Relaxed structures: GaN/In0.3125Al0.375Ga0.3125N on GaN(10−10)

Each layer is strained to the substrate's lattice, and an alloy is one quasirandom cell.

Bulk In0.3125Al0.375Ga0.3125N, strained in its (10-10) plane (6 Al, 5 Ga, 5 In and 16 N atoms), relaxed in r2SCAN+rVV10:
32
Lattice="10.362 0 0 0 6.364 0 0 -3.182 5.7484" pbc="T T T"
N 0.58 4.693 0.833
N 5.791 4.873 0.846
N 6.001 1.494 0.852
In 3.911 1.579 0.945
Al 8.999 1.605 0.935
Al 9.045 4.754 0.911
N 0.519 1.684 0.981
Ga 3.874 4.783 0.954
N 8.549 3.197 1.79
Ga 6.515 -0.022 1.91
N 8.486 -0.021 1.89
Ga 1.272 3.197 1.888
In 1.221 -0.015 1.96
In 6.457 3.214 1.95
N 3.246 3.273 2.025
N 3.338 -0.094 2.065
N 0.785 3.086 3.743
Al 3.972 -0.001 3.826
N 5.876 0.002 3.845
In 9.049 3.147 3.833
Al 3.887 3.178 3.835
Ga 8.938 0.018 3.868
N 0.487 0.123 3.895
N 5.793 3.175 3.97
N 3.409 -1.575 4.649
In 1.301 -1.558 4.799
Al 6.458 -1.594 4.796
Ga 1.335 1.574 4.786
N 3.312 1.569 4.764
Al 6.407 1.589 4.817
N 8.343 -1.524 4.888
N 8.277 1.513 4.926

A superlattice of the two layers (12 Al, 42 Ga, 10 In and 64 N atoms), relaxed in r2SCAN:
128
Lattice="10.362 0 0 0 6.364 0 0 0 22.5194" pbc="T T T"
Ga 3.924 1.596 0.901
N 5.861 1.605 0.872
Ga 8.993 1.611 0.923
N 0.649 4.793 0.881
Ga 3.871 4.769 0.854
N 5.817 4.759 0.85
Ga 9.038 4.759 0.886
N 0.57 1.593 1.06
N 3.232 0.001 1.787
N 3.225 3.183 1.793
Ga 6.465 3.195 1.817
Ga 6.46 6.353 1.791
N 8.406 6.351 1.821
Ga 1.265 3.206 1.856
N 8.409 3.201 1.86
Ga 1.27 6.358 1.865
Ga 3.876 0.001 3.639
N 5.827 0 3.639
Ga 3.87 3.185 3.643
N 0.645 3.198 3.691
N 5.82 3.185 3.652
Ga 9.055 3.188 3.685
N 0.64 6.356 3.692
Ga 9.049 6.363 3.666
Ga 1.282 1.593 4.588
N 3.237 1.591 4.568
Ga 6.463 1.593 4.573
N 8.416 1.59 4.596
Ga 1.286 4.778 4.604
N 3.238 4.776 4.56
Ga 6.464 4.774 4.574
N 8.413 4.778 4.6
N 0.649 1.592 6.425
Ga 3.876 1.593 6.416
N 5.828 1.595 6.416
Ga 9.056 1.593 6.44
N 0.643 4.777 6.427
Ga 3.883 4.775 6.395
N 5.832 4.771 6.414
Ga 9.054 4.774 6.438
Ga 6.467 0 7.333
Ga 1.289 3.189 7.331
N 3.245 3.198 7.328
Ga 1.287 6.362 7.343
N 3.24 6.352 7.323
N 8.419 0 7.361
Ga 6.465 3.184 7.352
N 8.415 3.184 7.369
N 0.64 3.201 9.146
N 5.832 0 9.163
Ga 3.881 3.203 9.171
N 5.841 3.183 9.209
Ga 9.056 3.194 9.216
N 0.647 6.349 9.177
Ga 3.877 6.348 9.161
Ga 9.061 6.355 9.2
N 3.184 1.592 9.976
Ga 1.248 1.607 10.05
Ga 6.52 1.569 10.091
N 8.468 1.58 10.15
Ga 1.285 4.759 10.103
Ga 6.473 4.796 10.122
N 3.245 4.778 10.167
N 8.43 4.787 10.175
N 5.97 1.478 11.924
Al 9.071 1.589 11.949
N 0.6 1.687 11.865
N 0.585 4.68 11.9
N 5.807 4.885 11.939
In 3.877 1.577 11.964
Ga 3.883 4.79 12.041
Al 9.073 4.771 11.961
N 8.564 3.182 12.781
Ga 1.298 3.177 12.89
N 8.509 6.355 12.93
In 1.241 0.006 12.953
In 6.467 3.197 12.993
Ga 6.528 6.352 12.98
N 3.266 3.266 13.084
N 3.348 6.281 13.132
N 0.79 3.065 14.747
In 9.054 3.144 14.841
N 5.885 0.001 14.901
Ga 8.957 0.017 14.899
N 0.507 0.12 14.9
Al 3.902 3.173 14.885
Al 3.98 6.363 14.882
N 5.809 3.172 15.015
N 3.42 4.783 15.703
Ga 1.344 1.569 15.811
N 3.32 1.568 15.811
In 1.309 4.792 15.807
Al 6.468 4.768 15.838
N 8.29 1.515 15.945
Al 6.421 1.586 15.859
N 8.356 4.835 15.91
N 0.585 1.508 17.608
N 5.8 1.683 17.633
N 6.003 4.677 17.64
Ga 3.879 1.596 17.737
Al 9.054 1.568 17.675
Al 9.014 4.785 17.702
In 3.908 4.752 17.751
N 0.536 4.856 17.754
N 8.555 0.013 18.553
N 8.499 3.156 18.648
Ga 1.278 0.014 18.664
In 6.463 0.028 18.744
Ga 6.522 3.157 18.681
N 3.251 0.098 18.818
In 1.212 3.157 18.758
N 3.328 3.065 18.854
N 0.788 6.289 20.525
Al 3.887 0.007 20.627
Al 3.965 3.165 20.606
N 5.861 3.185 20.593
Ga 8.94 3.191 20.613
In 9.05 6.351 20.598
N 0.494 3.283 20.719
N 5.787 6.355 20.767
N 3.461 1.606 21.531
N 3.306 4.747 21.477
In 1.345 1.611 21.63
Al 6.396 1.611 21.575
N 8.284 1.674 21.619
Al 6.399 4.748 21.57
N 8.264 4.688 21.622
Ga 1.336 4.773 21.561
